Relaxed structures from a DFT study of a free-standing (001) film of 6 cation layers cut from polar orthorhombic (Pca21) HfO2; polar axis c, at -1.5% biaxial strain, with 1 × (OH⁻ added on the positive face and H⁺ added on the negative face) per 25 Å² cell

They can include metastable forms, forms that only their symmetry keeps from distorting, and reference structures, such as a clean host or a free molecule. Many lattices were held, and may come from another functional. Learned potentials proposed many of the starting structures, and made any amorphous part.

A film (2 H, 12 Hf and 25 O atoms), relaxed in r2SCAN+rVV10:
39
Lattice="4.9395 0 0 0 5.1464 0 0 0 29.9" pbc="T T F"
H 1.403 2.028 6.986
O 2.122 1.359 7.089
O 0.373 3.22 7.7
O 4.316 0.477 8.162
Hf 3.663 2.294 8.372
Hf 1.185 4.986 8.381
O 2.643 3.799 9.4
O 2.158 1.241 9.627
O 4.459 2.002 10.321
O 0.435 4.515 10.325
Hf 3.584 0.159 10.799
Hf 1.333 2.723 10.868
O 2.719 3.874 12.05
O 2.249 1.298 12.12
O 4.544 0.602 12.73
O 0.433 3.172 12.78
Hf 3.629 2.361 13.369
Hf 1.336 4.948 13.369
O 2.257 1.21 14.647
O 2.714 3.787 14.618
O 4.566 1.896 15.263
O 0.409 4.475 15.276
Hf 3.615 0.143 15.905
Hf 1.358 2.72 15.903
O 2.259 1.313 17.196
O 2.711 3.878 17.168
O 4.555 0.625 17.796
O 0.405 3.199 17.798
Hf 1.322 4.956 18.434
Hf 3.665 2.359 18.48
O 2.687 3.809 19.644
O 2.243 1.213 19.727
O 4.583 1.896 20.436
O 0.335 4.459 20.374
Hf 3.491 0.091 20.995
Hf 1.459 2.774 20.953
O 2.587 3.946 22.167
O 2.36 1.416 22.314
H 2.777 2.048 22.914

A film (2 H, 12 Hf and 25 O atoms), relaxed in r2SCAN+rVV10:
39
Lattice="4.9395 0 0 0 5.1464 0 0 0 29.8" pbc="T T F"
H 1.39 2.057 6.984
O 2.11 1.388 7.086
O 0.363 3.249 7.704
O 4.305 0.508 8.152
Hf 3.65 2.324 8.37
Hf 1.173 5.017 8.38
O 2.632 3.83 9.402
O 2.147 1.271 9.626
O 4.447 2.029 10.318
O 0.42 4.546 10.324
Hf 3.569 0.189 10.8
Hf 1.318 2.754 10.866
O 2.234 1.33 12.118
O 2.704 3.905 12.053
O 4.528 0.636 12.731
O 0.416 3.203 12.778
Hf 3.611 2.393 13.369
Hf 1.318 4.979 13.369
O 2.24 1.243 14.64
O 2.697 3.818 14.625
O 4.546 1.929 15.268
O 0.389 4.506 15.27
Hf 3.596 0.177 15.907
Hf 1.338 2.751 15.902
O 2.239 1.339 17.176
O 2.692 3.915 17.185
O 4.547 0.659 17.796
O 0.398 3.233 17.803
Hf 3.632 2.411 18.441
Hf 1.295 4.973 18.472
O 2.264 1.263 19.655
O 2.707 3.836 19.708
O 4.614 1.907 20.365
O 0.383 4.509 20.472
Hf 3.487 0.237 21.001
Hf 1.457 2.712 20.959
O 2.404 1.466 22.17
O 2.685 3.975 22.322
H 3.055 3.232 22.816
